Relaxed point defects in PdGe64 (R-3m)

Each is one defect in a periodic cell, named by the atoms that it adds and removes. Nearby atoms may have rearranged, and its site needn't be the most stable one. Unless it was free, the lattice is the bulk crystal's, which may come from another functional.

One interstitial H atom (Ge64HPd, charge +1), relaxed in HSE06:
66
Lattice="8.0602 4.6536 6.5719 -8.0602 4.6536 6.5719 0 -9.3071 6.5719" pbc="T T T"
Ge -0.017 -2.359 2.904
Ge -2.034 1.167 2.866
Ge 2.058 1.178 2.921
Ge 0 0.001 3.637
Ge -0.106 -6.9 6.079
Ge 2.018 -3.477 6.147
Ge -3.996 -0.082 6.14
Ge 0.002 0.008 6.107
Ge 4.034 -0.019 6.147
Ge -5.966 3.206 6.08
Ge -2.028 3.493 6.146
Ge 5.931 3.452 6.13
Ge -2.001 -3.53 6.164
Ge 2.003 3.483 6.167
Pd -7.856 4.656 6.655
Ge 0.024 -4.645 7.018
Ge -1.975 -1.204 6.957
Ge 1.999 -1.154 6.953
Ge -3.946 2.204 7.017
Ge -0.019 2.323 6.955
Ge 3.97 2.281 7.012
Ge -4.011 -4.655 9.429
Ge 4.033 -4.649 9.426
Ge -6.046 -1.161 9.417
Ge -1.99 -1.162 9.417
Ge 2.009 -1.162 9.414
Ge 6.044 -1.157 9.407
Ge 0.001 2.319 9.415
Ge -2.016 5.82 9.413
Ge 2.033 5.798 9.405
Ge 0.008 -4.667 9.473
Ge -4.026 2.307 9.47
Ge 4.026 2.307 9.465
Ge -4.023 -2.315 10.205
Ge 4.026 -2.321 10.217
Ge 0.003 4.653 10.199
Ge -2.02 -5.825 10.263
Ge 2.028 -5.807 10.288
Ge 0.005 -2.33 10.258
Ge -6.051 1.147 10.262
Ge 6.032 1.138 10.283
Ge -2.001 1.153 10.263
Ge 2 1.152 10.258
Ge -4.005 4.641 10.265
Ge 4.029 4.635 10.257
Ge 0.009 -2.329 12.72
Ge 3.978 -2.302 12.673
Ge -3.915 -2.186 12.651
Ge -1.969 1.181 12.722
Ge 2.01 1.153 12.721
Ge 0.021 4.604 12.653
H -5.004 -4.629 13.151
Ge -2.013 -3.481 13.528
Ge 2.009 -3.503 13.526
Ge 4.025 0.001 13.543
Ge -4.005 0.082 13.541
Ge -2.005 3.499 13.526
Ge 2.023 3.473 13.533
Ge 5.928 -3.482 13.558
Ge -5.897 -3.242 13.625
Ge 0.008 -0.017 13.567
Ge -0.141 6.858 13.606
Ge 0.002 -0.014 16.035
Ge -2.031 -1.174 16.818
Ge 2.044 -1.189 16.784
Ge -0.01 2.336 16.781

One interstitial H atom (Ge64HPd, atomic moments summing to 0.7 μB), loosely relaxed in HSE06:
66
Lattice="8.0602 4.6536 6.5719 -8.0602 4.6536 6.5719 0 -9.3071 6.5719" pbc="T T T"
Ge 0.009 -2.34 2.874
Ge -2.071 1.117 2.911
Ge 2.048 1.126 2.91
Ge -0.009 -0.017 3.684
Ge 2.052 -3.463 6.142
Ge -2.056 -3.445 6.134
Ge -6.014 3.446 6.113
Ge -2.009 3.484 6.143
Ge 2.02 3.479 6.136
Ge 6.046 3.466 6.114
Ge -4.058 -0.006 6.187
Ge 0.002 -0.007 6.15
Ge 4.054 0 6.196
Ge -0.009 -4.428 7.038
Ge 2.024 -1.151 6.976
Ge -2.032 -1.143 6.98
Ge -4.012 2.315 6.987
Ge 0.003 2.317 6.968
Ge 4.025 2.327 6.988
Ge -0.042 -6.82 7.073
H 0.067 -6.975 8.644
Ge -4.019 -4.662 9.444
Ge 4.024 -4.665 9.441
Ge -2.014 -1.164 9.448
Ge 2.006 -1.171 9.439
Ge 0 2.303 9.435
Ge -2.021 5.767 9.434
Ge 2.021 5.763 9.432
Ge -0.005 -4.573 9.499
Ge -6.066 -1.203 9.461
Ge 6.054 -1.194 9.479
Ge -4.032 2.308 9.453
Ge 4.029 2.31 9.451
Ge 2.003 -5.824 10.246
Ge 6.047 1.148 10.249
Ge -2.011 -5.83 10.253
Ge -4.031 -2.336 10.253
Ge -0.011 -2.283 10.33
Ge 4.014 -2.34 10.256
Ge -6.048 1.132 10.253
Ge 2.012 1.146 10.265
Ge -2.021 1.152 10.266
Ge -4.015 4.61 10.311
Ge -0.004 4.622 10.26
Ge 4.006 4.614 10.311
Ge -3.999 -2.331 12.71
Ge 3.992 -2.326 12.712
Ge -2.02 1.16 12.733
Ge 2.022 1.161 12.734
Ge -0.004 4.64 12.727
Ge 0.004 -2.329 12.772
Ge -2.011 -3.508 13.548
Ge 2.009 -3.516 13.546
Ge -0.002 -0.003 13.53
Ge -5.93 -3.539 13.588
Ge 5.917 -3.53 13.593
Ge -4.029 -0.016 13.552
Ge 4.029 -0.009 13.554
Ge -2.003 3.472 13.578
Ge 1.997 3.478 13.57
Ge 0.004 6.969 13.55
Ge 0.007 -0.039 15.993
Ge -2.029 -1.211 16.793
Ge 2.031 -1.217 16.788
Ge -0.005 2.281 16.854
Pd 0.033 0.616 18.723

One interstitial H atom (Ge64HPd, charge -1), relaxed in HSE06:
66
Lattice="8.0602 4.6536 6.5719 -8.0602 4.6536 6.5719 0 -9.3071 6.5719" pbc="T T T"
Ge 0.009 -2.332 2.856
Ge -2.081 1.13 2.927
Ge 2.064 1.135 2.949
Ge -0.011 -0.011 3.681
Ge -2.051 -3.454 6.11
Ge 2.041 -3.461 6.126
Ge 0.001 -0.006 6.145
Ge -6.001 3.463 6.086
Ge -2.017 3.494 6.148
Ge 2.029 3.493 6.14
Ge 6.029 3.472 6.093
Ge -4.071 -0.015 6.182
Ge 4.068 -0.011 6.196
Ge -0.011 -4.446 7.028
Ge -2.036 -1.149 6.967
Ge 2.025 -1.15 6.968
Ge -4.024 2.315 6.976
Ge 0.004 2.325 6.958
Ge 4.03 2.32 6.982
Ge 0.021 -6.832 7.123
H 0.033 -6.943 8.711
Ge -4.023 -4.654 9.434
Ge 4.036 -4.653 9.424
Ge -2.025 -1.171 9.436
Ge 2.01 -1.172 9.434
Ge -4.049 2.307 9.443
Ge -0.001 2.307 9.423
Ge 4.038 2.304 9.444
Ge -2.026 5.787 9.422
Ge 2.019 5.783 9.423
Ge -0.002 -4.591 9.486
Ge -6.145 -1.245 9.469
Ge 6.128 -1.234 9.466
Ge -4.062 -2.324 10.234
Ge 4.041 -2.319 10.231
Ge -6.063 1.107 10.234
Ge 6.058 1.122 10.222
Ge -2.032 1.153 10.239
Ge -0.009 4.633 10.244
Ge -2.02 -5.82 10.262
Ge 2.019 -5.808 10.253
Ge -0.014 -2.296 10.307
Ge 2.014 1.149 10.258
Ge -4.007 4.608 10.32
Ge 4 4.615 10.305
Ge -3.998 -2.324 12.696
Ge 0.012 -2.332 12.738
Ge 4.017 -2.316 12.692
Ge -2.018 1.161 12.701
Ge 2.005 1.161 12.724
Ge -0.006 4.646 12.711
Ge -2.008 -3.497 13.538
Ge 2.025 -3.498 13.536
Ge -4.032 -0.005 13.533
Ge -0.02 -0.025 13.508
Ge 4.025 0 13.54
Ge 0 6.983 13.53
Ge -5.901 -3.521 13.646
Ge 5.925 -3.517 13.617
Ge -1.996 3.466 13.576
Ge 1.984 3.476 13.581
Ge 0.011 0.035 15.95
Ge -2.005 -1.188 16.769
Ge 2.008 -1.187 16.763
Ge -0.018 2.228 17.066
Pd 0.022 0.446 18.988
